Relaxed point defects in AgZn2AlSe4 (I-42m)

Each is one defect in a periodic cell, named by the atoms that it adds and removes. Nearby atoms may have rearranged, and its site needn't be the most stable one. Unless it was free, the lattice is the bulk crystal's, which may come from another functional.

Al in place of one Se atom (Ag6Al7Se23Zn12, charge +3), relaxed in r2SCAN:
48
Lattice="2.9055 -8.7166 -5.6056 2.9055 8.7166 -5.6056 8.7166 -2.9055 5.6056" pbc="T T T"
Zn 5.866 -2.983 -8.425
Se 7.209 -4.478 -7.061
Se 4.58 -1.276 -7.127
Se 10.297 -1.454 -7.001
Se 4.349 4.423 -7.01
Al 5.783 -5.803 -5.742
Ag 8.692 -2.966 -5.582
Al 11.595 0.007 -5.608
Ag 8.572 2.747 -5.62
Al 5.792 5.727 -5.628
Al 5.497 -0.293 -5.238
Se 4.514 -4.431 -4.164
Se 12.947 -1.375 -4.178
Se 10.188 1.321 -4.182
Se 7.149 4.379 -4.186
Se 4.444 7.129 -4.221
Se 7.092 -7.045 -4.072
Se 10.301 -4.416 -4.142
Se 7.227 -1.365 -4.127
Se 4.377 1.372 -4.094
Zn 6.242 -9.164 -3.179
Zn 2.614 -5.56 -3.012
Zn 2.812 -0.022 -2.756
Zn 5.86 2.852 -2.762
Zn 11.543 2.883 -2.81
Zn 8.731 5.694 -2.78
Zn 8.888 -5.729 -2.701
Zn 5.878 -2.805 -2.692
Zn 11.575 -2.848 -2.748
Zn 8.703 0.037 -2.689
Al 5.258 -6.288 -2.421
Se 10.103 -7.362 -1.382
Se 7.333 -4.305 -1.405
Se 4.21 -1.568 -1.416
Se 9.999 -1.591 -1.394
Se 1.484 1.528 -1.419
Se 10.062 4.205 -1.403
Se 7.306 1.515 -1.33
Ag 11.65 -5.648 -0.104
Ag 5.752 -0.078 0.049
Ag 11.519 -0.046 0.026
Ag 11.578 5.787 0.001
Al 8.68 -2.916 0.092
Al 8.715 2.883 0.053
Se 10.048 -4.31 1.465
Se 7.309 -1.577 1.502
Se 10.063 1.539 1.489
Zn 8.691 -0.007 2.803

Al in place of one Se atom (Ag6Al7Se23Zn12, charge +5), loosely relaxed in r2SCAN:
48
Lattice="2.9055 -8.7166 -5.6056 2.9055 8.7166 -5.6056 8.7166 -2.9055 5.6056" pbc="T T T"
Zn 5.834 -3.083 -8.448
Se 4.586 -1.298 -7.2
Se 7.16 -4.54 -7.041
Se 10.262 -1.521 -7.004
Se 4.274 4.385 -7.005
Al 5.77 -5.873 -5.705
Ag 8.623 -3.007 -5.605
Al 11.553 -0.06 -5.627
Al 5.733 5.682 -5.633
Al 5.345 -0.358 -5.231
Se 10.293 -4.423 -4.214
Se 12.905 -1.446 -4.22
Se 7.194 -1.331 -4.212
Se 10.154 1.288 -4.228
Se 7.109 4.318 -4.227
Se 4.385 7.06 -4.226
Se 4.295 1.361 -4.111
Se 7.125 -7.131 -3.982
Se 4.503 -4.506 -4
Zn 6.198 -9.303 -3.19
Zn 2.368 -5.471 -3.167
Zn 11.555 -2.905 -2.769
Zn 5.801 2.804 -2.779
Zn 11.484 2.838 -2.804
Zn 8.67 5.623 -2.77
Zn 9.142 -5.848 -2.739
Zn 2.796 0.018 -2.701
Zn 8.623 0.07 -2.734
Zn 5.852 -2.528 -2.648
Al 5.982 -5.647 -2.524
Se 7.51 -4.129 -1.539
Se 9.927 -1.629 -1.476
Se 10.024 4.156 -1.428
Se 4.151 -1.525 -1.33
Se 1.434 1.489 -1.338
Se 7.261 1.504 -1.348
Se 10.166 -7.38 -1.244
Ag 11.633 -5.477 -0.124
Ag 5.889 -0.181 0.01
Ag 11.422 -0.108 -0.017
Al 8.705 2.833 0.031
Ag 11.527 5.689 -0.015
Ag 6.058 -5.58 0.065
Al 8.819 -2.777 0.268
Se 10.053 -4.326 1.541
Se 10.016 1.476 1.48
Se 7.303 -1.593 1.607
Zn 8.699 -0.004 2.88

Al in place of one Se atom (Ag6Al7Se23Zn12, charge -1), relaxed in r2SCAN:
48
Lattice="2.9055 -8.7166 -5.6056 2.9055 8.7166 -5.6056 8.7166 -2.9055 5.6056" pbc="T T T"
Zn 5.893 -2.839 -8.432
Al 6.819 1.041 -7.512
Se 10.313 -1.406 -7.226
Se 4.335 4.429 -7.192
Se 4.85 -0.937 -7.131
Se 7.19 -4.375 -7.007
Ag 3.127 -2.649 -5.817
Al 5.746 5.66 -5.721
Al 5.823 -5.765 -5.604
Ag 8.78 -2.778 -5.607
Ag 2.959 2.917 -5.548
Ag 7.843 1.976 -5.383
Al 6.023 0.198 -5.177
Se 12.873 -1.31 -4.351
Se 4.425 -4.354 -4.285
Se 10.192 1.348 -4.287
Se 7.169 4.34 -4.288
Se 4.488 7.059 -4.33
Se 7.223 -7.13 -4.246
Se 10.303 -4.411 -4.147
Se 7.187 -1.485 -3.953
Se 4.342 1.351 -3.947
Zn 2.854 -5.806 -2.898
Zn 5.796 -8.742 -2.848
Zn 8.681 -5.758 -2.814
Zn 11.67 -2.805 -2.846
Zn 8.784 -0.031 -2.78
Zn 5.797 2.955 -2.755
Zn 5.805 -3.069 -2.699
Zn 2.792 -0.065 -2.71
Se 10.1 -7.278 -1.455
Se 10.054 4.251 -1.495
Se 4.219 -1.636 -1.445
Se 10.112 -1.57 -1.392
Se 1.515 1.589 -1.409
Se 7.395 1.555 -1.433
Se 7.261 -4.44 -1.286
Al 8.647 -8.705 -0.162
Al 8.689 -2.964 -0.054
Ag 5.793 -0.051 -0.066
Al 8.729 2.928 0.008
Ag 11.6 5.784 -0.002
Se 10.092 -4.294 1.366
Se 7.393 -1.561 1.393
Se 10.087 1.6 1.478
Zn 8.646 -5.803 2.689
Zn 5.824 -2.977 2.67
Zn 8.698 0.026 2.804

Al in place of one Se atom (Ag6Al7Se23Zn12, charge -3), loosely relaxed in r2SCAN:
48
Lattice="2.9055 -8.7166 -5.6056 2.9055 8.7166 -5.6056 8.7166 -2.9055 5.6056" pbc="T T T"
Ag 5.787 0.02 -10.977
Zn 5.757 -2.829 -8.445
Al 6.679 0.836 -7.93
Se 10.284 -1.443 -7.173
Se 7.172 -4.416 -7.118
Se 4.379 4.46 -7.143
Se 4.393 -1.38 -6.983
Ag 7.944 2.149 -6.104
Al 5.853 -5.738 -5.627
Ag 8.677 -2.823 -5.626
Al 11.474 -0.069 -5.639
Al 6.025 0.193 -5.604
Ag 3.002 2.883 -5.572
Al 5.727 5.669 -5.603
Se 7.342 -7.06 -4.327
Se 4.53 -4.27 -4.317
Se 10.113 1.446 -4.309
Se 7.244 4.279 -4.305
Se 10.286 -4.403 -4.187
Se 12.875 -1.219 -4.163
Se 4.514 7.054 -4.169
Se 7.171 -1.359 -4.063
Se 4.421 1.275 -4.066
Zn 8.687 5.678 -2.865
Zn 8.725 -5.714 -2.821
Zn 5.888 -2.956 -2.753
Zn 11.719 -2.882 -2.831
Zn 8.784 0.016 -2.83
Zn 5.81 2.911 -2.847
Zn 11.51 2.866 -2.849
Zn 2.864 -0.031 -2.716
Zn 3.401 -5.549 -2.45
Zn 6.113 -8.192 -2.412
Se 9.96 -7.425 -1.494
Se 4.212 -1.653 -1.418
Se 10.101 -1.552 -1.43
Se 7.379 1.549 -1.444
Se 1.514 1.56 -1.362
Se 10.084 4.264 -1.382
Se 7.323 -4.365 -1.325
Ag 11.443 -5.805 -0.13
Ag 5.834 -0.11 -0.079
Al 8.729 -2.931 -0.04
Al 8.701 2.901 0.01
Se 7.37 -1.607 1.43
Se 10.036 1.515 1.436
Se 10.033 -4.262 1.472
Zn 8.689 -0.029 2.823

Al in place of one Se atom (Ag6Al7Se23Zn12, charge +2, atomic moments summing to 0.5 μB), relaxed in r2SCAN:
48
Lattice="2.9055 -8.7166 -5.6056 2.9055 8.7166 -5.6056 8.7166 -2.9055 5.6056" pbc="T T T"
Zn 5.8 -2.866 -8.414
Se 7.129 -4.433 -7.067
Se 10.259 -1.466 -7.141
Se 4.293 4.461 -7.086
Se 4.524 -1.259 -7.049
Al 8.125 0.919 -6.286
Al 5.784 -5.848 -5.706
Ag 2.959 -2.908 -5.678
Al 5.703 5.835 -5.667
Ag 8.68 -2.904 -5.619
Al 5.781 -0.021 -5.428
Se 10.078 1.164 -4.35
Se 7.225 -7.138 -4.299
Se 4.477 -4.491 -4.208
Se 10.276 -4.425 -4.199
Se 12.94 -1.38 -4.227
Se 6.997 4.409 -4.216
Se 4.44 7.223 -4.174
Se 7.113 -1.478 -4.086
Se 4.365 1.341 -4.124
Zn 2.517 -5.376 -3.253
Zn 5.992 -8.716 -2.984
Zn 8.763 -5.833 -2.896
Zn 11.512 2.947 -2.866
Zn 11.6 -2.918 -2.775
Zn 2.796 -0.049 -2.831
Zn 5.716 2.849 -2.754
Zn 5.711 -2.974 -2.739
Zn 8.605 -0.112 -2.711
Se 10.062 -7.368 -1.486
Se 7.392 -4.286 -1.531
Se 4.181 -1.575 -1.472
Se 1.487 1.535 -1.494
Se 7.342 1.551 -1.46
Se 10.007 4.246 -1.499
Se 10.07 -1.564 -1.431
Al 8.727 -8.812 -0.154
Ag 5.809 -0.071 -0.093
Al 8.704 -2.927 -0.032
Ag 11.551 -0.018 0.049
Al 8.695 2.894 -0.01
Ag 5.985 -5.46 0.205
Se 10.03 -4.34 1.366
Se 7.331 -1.59 1.384
Se 10.054 1.586 1.447
Zn 5.788 -3.001 2.662
Zn 8.687 -0.011 2.737
Ag 8.686 -2.947 5.525

Al in place of one Se atom (Ag6Al7Se23Zn12, charge +4, atomic moments summing to 0.5 μB), loosely relaxed in r2SCAN:
48
Lattice="2.9055 -8.7166 -5.6056 2.9055 8.7166 -5.6056 8.7166 -2.9055 5.6056" pbc="T T T"
Zn 5.844 -3.029 -8.429
Se 4.572 -1.28 -7.167
Se 7.18 -4.513 -7.055
Se 10.277 -1.482 -6.998
Se 4.324 4.401 -6.996
Al 5.783 -5.853 -5.729
Ag 8.655 -2.992 -5.599
Al 11.578 -0.027 -5.618
Al 5.766 5.716 -5.623
Al 5.398 -0.343 -5.222
Se 10.303 -4.414 -4.184
Se 12.925 -1.409 -4.191
Se 7.211 -1.345 -4.178
Se 10.198 1.294 -4.175
Se 7.121 4.365 -4.189
Se 4.417 7.102 -4.212
Se 4.531 -4.483 -4.075
Se 4.327 1.366 -4.109
Se 7.125 -7.089 -4.039
Zn 6.228 -9.22 -3.183
Zn 2.45 -5.438 -3.164
Zn 5.823 2.825 -2.778
Zn 11.527 2.863 -2.787
Zn 8.7 5.666 -2.771
Zn 9.009 -5.786 -2.735
Zn 11.543 -2.865 -2.746
Zn 5.867 -2.662 -2.678
Zn 2.797 -0.007 -2.743
Zn 8.666 0.046 -2.705
Al 5.665 -5.939 -2.413
Se 7.402 -4.242 -1.51
Se 9.95 -1.612 -1.419
Se 4.178 -1.547 -1.383
Se 1.457 1.499 -1.381
Se 10.045 4.185 -1.413
Se 10.134 -7.367 -1.317
Se 7.287 1.515 -1.349
Ag 11.66 -5.569 -0.106
Ag 5.845 -0.145 0.005
Ag 11.466 -0.076 -0.008
Al 8.713 2.858 0.041
Ag 11.548 5.737 0.007
Ag 5.866 -5.783 0.078
Al 8.713 -2.893 0.157
Se 10.047 -4.331 1.494
Se 10.043 1.507 1.484
Se 7.311 -1.596 1.551
Zn 8.697 -0.007 2.842

Al in place of one Se atom (Ag6Al7Se23Zn12, charge -2, atomic moments summing to 0.4 μB), loosely relaxed in r2SCAN:
48
Lattice="2.9055 -8.7166 -5.6056 2.9055 8.7166 -5.6056 8.7166 -2.9055 5.6056" pbc="T T T"
Ag 5.85 -0.059 -11.128
Zn 5.819 -2.819 -8.434
Al 6.823 1.263 -7.522
Se 10.267 -1.406 -7.207
Se 7.176 -4.384 -7.068
Se 4.332 4.492 -7.112
Se 4.566 -1.229 -7.032
Al 11.52 -0.037 -5.721
Ag 8.301 1.831 -5.69
Al 5.822 -5.746 -5.635
Ag 8.723 -2.791 -5.612
Ag 2.976 2.874 -5.554
Al 5.761 5.689 -5.62
Al 6.039 0.212 -5.408
Se 7.279 -7.09 -4.321
Se 4.443 -4.332 -4.307
Se 12.874 -1.34 -4.33
Se 7.235 4.276 -4.337
Se 10.275 -4.406 -4.165
Se 4.536 7.096 -4.196
Se 10.295 1.319 -4.134
Se 7.161 -1.423 -4.005
Se 4.41 1.326 -4.003
Zn 2.803 -5.691 -2.924
Zn 8.652 5.721 -2.938
Zn 8.664 -5.729 -2.829
Zn 11.703 -2.876 -2.813
Zn 8.752 -0.037 -2.756
Zn 5.812 2.965 -2.808
Zn 5.893 -8.457 -2.679
Zn 5.816 -3.037 -2.727
Zn 2.854 -0.035 -2.723
Se 10.001 -7.353 -1.5
Se 4.217 -1.647 -1.43
Se 10.11 -1.584 -1.4
Se 1.511 1.581 -1.416
Se 7.381 1.567 -1.437
Se 10.023 4.304 -1.438
Se 7.264 -4.418 -1.295
Ag 11.626 -5.707 -0.238
Ag 5.823 -0.088 -0.083
Al 8.7 -2.965 -0.047
Al 8.703 2.924 0.014
Se 10.072 -4.273 1.419
Se 7.38 -1.595 1.41
Se 10.065 1.566 1.442
Zn 8.657 -5.727 2.805
Zn 8.687 0.011 2.785

Al in place of one Ag atom (Ag5Al7Se24Zn12, charge +2), loosely relaxed in r2SCAN:
48
Lattice="2.9055 -8.7166 -5.6056 2.9055 8.7166 -5.6056 8.7166 -2.9055 5.6056" pbc="T T T"
Zn 5.72 -2.931 -8.371
Se 7.079 -4.508 -7.065
Se 10.213 -1.364 -7.059
Se 4.453 -1.35 -7.026
Se 7.16 1.365 -6.996
Se 4.461 4.423 -7.046
Ag 8.64 -2.944 -5.641
Al 5.797 -0.001 -5.561
Ag 2.912 2.874 -5.606
Al 5.779 -5.819 -5.54
Ag 8.719 2.918 -5.546
Se 13.088 -1.474 -4.28
Se 4.326 7.272 -4.264
Se 7.181 -7.177 -4.183
Se 4.441 -4.439 -4.154
Se 10.247 -4.445 -4.188
Se 7.172 -1.356 -4.16
Se 10.333 1.323 -4.152
Se 4.435 1.353 -4.122
Se 7.117 4.509 -4.135
Zn 5.81 -8.628 -2.777
Zn 2.972 -5.806 -2.776
Zn 8.704 -5.795 -2.805
Zn 11.605 -2.977 -2.784
Zn 5.839 -2.904 -2.797
Zn 2.929 -0.078 -2.826
Zn 8.739 -0.024 -2.819
Zn 5.8 2.906 -2.782
Se 10.071 -7.36 -1.457
Se 10.106 -1.561 -1.466
Se 7.457 1.623 -1.487
Se 7.352 -4.28 -1.43
Se 4.295 -1.534 -1.422
Se 1.427 1.425 -1.34
Se 10.185 4.371 -1.347
Al 8.711 -8.72 -0.07
Al 2.913 -2.895 -0.056
Ag 5.884 0.078 -0.064
Ag 11.613 -5.819 -0.013
Al 8.732 -2.914 -0.04
Al 11.615 5.803 -0.008
Al 8.731 2.907 0.064
Se 10.075 -4.257 1.421
Se 7.36 -1.553 1.386
Se 10.069 1.503 1.452
Zn 5.786 -2.82 2.75
Zn 8.803 -5.83 2.769
Zn 8.634 -0.012 2.769

Al in place of one Zn atom (Ag6Al7Se24Zn11, charge +1), relaxed in r2SCAN:
48
Lattice="2.9055 -8.7166 -5.6056 2.9055 8.7166 -5.6056 8.7166 -2.9055 5.6056" pbc="T T T"
Zn 5.817 -2.931 -8.416
Se 7.128 1.368 -7.077
Se 4.492 4.43 -7.084
Se 7.148 -4.462 -7.017
Se 4.467 -1.375 -7.042
Se 10.274 -1.35 -7.034
Ag 2.917 -8.718 -5.597
Al 5.806 -5.855 -5.617
Ag 8.72 -2.912 -5.606
Al 5.769 -0.004 -5.582
Se 7.175 -7.161 -4.168
Se 10.291 -4.449 -4.174
Se 7.157 -1.353 -4.18
Se 10.251 1.349 -4.18
Se 4.448 1.367 -4.154
Se 4.461 7.146 -4.172
Se 4.425 -4.491 -4.136
Se 12.999 -1.32 -4.131
Se 7.173 4.443 -4.149
Zn 5.847 -8.738 -2.85
Al 2.908 -5.815 -2.803
Zn 8.732 -5.795 -2.819
Zn 5.816 -2.871 -2.769
Zn 11.608 -2.937 -2.751
Zn 2.899 0.001 -2.807
Zn 8.703 -0.006 -2.798
Zn 5.804 2.91 -2.776
Se 10.084 -7.354 -1.458
Se 7.363 -4.258 -1.458
Se 10.064 -1.554 -1.443
Se 4.251 -1.545 -1.433
Se 1.538 1.54 -1.448
Se 7.366 1.554 -1.44
Se 10.086 4.266 -1.427
Al 8.72 -8.676 -0.022
Ag 5.809 -5.796 -0.021
Ag 11.607 -5.81 -0.004
Al 2.946 -2.911 0.019
Al 8.709 -2.907 0
Ag 5.819 0.001 -0.005
Ag 11.623 -0.016 -0.018
Al 8.729 2.9 -0.003
Se 10.07 -4.262 1.438
Se 7.364 -1.552 1.44
Se 10.088 1.543 1.425
Zn 8.676 -5.793 2.761
Zn 5.822 -2.903 2.807
Zn 8.726 0.003 2.785

One Ag vacancy (Ag15Al16Se64Zn32, charge -1), relaxed in r2SCAN:
127
Lattice="0 -11.6222 -11.2113 -11.6222 0 -11.2113 11.6222 0 -11.2113" pbc="T T T"
Se 1.354 -10.269 -29.481
Ag 2.896 -8.727 -28.028
Se -1.351 -10.276 -26.596
Se 4.462 -10.272 -26.592
Se 1.351 -7.163 -26.591
Zn -2.91 -11.621 -25.231
Zn -0.002 -8.72 -25.229
Zn 5.825 -8.732 -25.216
Zn 2.895 -5.802 -25.216
Se -4.264 -10.074 -23.862
Se 1.552 -10.076 -23.863
Se 7.376 -10.075 -23.86
Se -1.55 -7.363 -23.863
Se 4.261 -7.366 -23.867
Se 1.553 -4.254 -23.858
Al 8.758 -8.759 -22.394
Al -2.91 -8.716 -22.427
Al 2.908 -8.718 -22.424
Ag -5.812 -5.811 -22.419
Ag -0.001 -5.8 -22.406
Ag 5.811 -5.813 -22.404
Al 2.865 -2.866 -22.392
Se 10.175 -10.178 -21.124
Se 1.444 -1.451 -21.123
Se -7.384 -10.07 -20.98
Se -1.561 -10.07 -20.98
Se 4.257 -10.072 -20.981
Se -4.259 -7.37 -20.978
Se 1.555 -7.37 -20.98
Se 7.376 -7.378 -20.987
Se -1.557 -4.25 -20.978
Se 4.246 -4.249 -20.986
Zn 8.776 -11.573 -19.685
Zn 11.568 -8.779 -19.685
Zn 0.047 -2.852 -19.686
Zn 2.842 -0.056 -19.685
Zn -5.83 -8.73 -19.626
Zn -0.002 -8.722 -19.613
Zn 5.822 -8.719 -19.617
Zn -2.899 -5.804 -19.625
Zn 2.907 -5.804 -19.616
Zn 8.714 -5.824 -19.616
Zn 5.799 -2.908 -19.616
Se -4.459 -10.267 -18.254
Se 7.174 -10.28 -18.271
Se -7.167 -7.167 -18.258
Se -1.358 -7.169 -18.252
Se 4.457 -7.169 -18.255
Se 10.274 -7.178 -18.269
Se -4.459 -4.461 -18.257
Se 7.168 -4.456 -18.254
Se 1.346 -4.45 -18.271
Se -1.354 -1.357 -18.27
Se 4.446 -1.348 -18.27
Se 1.352 -10.273 -18.248
Al 5.809 -11.616 -16.82
Ag -2.901 -8.728 -16.789
Ag 2.905 -8.719 -16.789
Ag 8.712 -8.72 -16.818
Al -5.813 -5.814 -16.82
Al 0.009 -5.813 -16.821
Al 5.812 -5.812 -16.818
Al 11.611 -5.813 -16.818
Ag -8.729 -2.898 -16.789
Ag -2.899 -2.897 -16.817
Ag 2.904 -2.909 -16.816
Ag 8.717 -2.907 -16.784
Al 0 -0.002 -16.843
Al 5.811 -0.011 -16.819
Se -1.352 -10.275 -15.361
Se 4.45 -10.283 -15.363
Se -4.464 -7.163 -15.377
Se 1.342 -7.171 -15.364
Se 7.162 -7.163 -15.375
Se -7.162 -4.465 -15.377
Se -1.354 -4.464 -15.382
Se 4.463 -4.46 -15.376
Se 10.284 -4.452 -15.359
Se -4.464 -1.355 -15.38
Se 1.349 -1.352 -15.383
Se 7.173 -1.34 -15.36
Zn 5.798 -8.719 -14.015
Zn -2.899 -5.825 -14.007
Zn 2.906 -5.821 -14.016
Zn 8.718 -5.8 -14.015
Zn -5.829 -2.897 -14.005
Zn 0 -2.909 -14.019
Zn 5.826 -2.904 -14.014
Zn 2.908 -0.006 -14.019
Zn 2.84 -11.566 -13.943
Zn 0.047 -8.772 -13.948
Zn 11.576 -2.851 -13.933
Zn 8.78 -0.055 -13.936
Se -1.554 -7.374 -12.652
Se -4.263 -4.261 -12.658
Se 1.549 -4.264 -12.651
Se -7.38 -1.55 -12.653
Se -1.554 -1.553 -12.654
Se 4.251 -7.372 -12.648
Se 7.372 -4.253 -12.647
Se 4.263 -1.553 -12.65
Se 1.445 -10.168 -12.51
Se 10.174 -1.454 -12.503
Al 2.865 -8.753 -11.241
Ag -0.004 -5.828 -11.199
Al -2.911 -2.91 -11.215
Al 2.908 -2.911 -11.215
Al 8.754 -2.872 -11.238
Ag -5.833 0 -11.198
Ag -0.003 -0.003 -11.196
Ag 5.828 -0.003 -11.196
Se 1.551 -7.38 -9.769
Se -1.559 -4.26 -9.773
Se 4.253 -4.26 -9.766
Se -4.262 -1.557 -9.774
Se 1.554 -1.561 -9.77
Se 7.378 -1.558 -9.767
Zn 2.891 -5.828 -8.413
Zn -0.006 -2.911 -8.403
Zn 5.822 -2.9 -8.414
Zn -2.912 -0.007 -8.402
Zn 2.904 -0.003 -8.401
Se 1.354 -4.458 -7.041
Se -1.356 -1.357 -7.039
Se 4.456 -1.361 -7.041
Al -0.003 -0.004 -5.584
Se 1.348 -1.352 -4.148
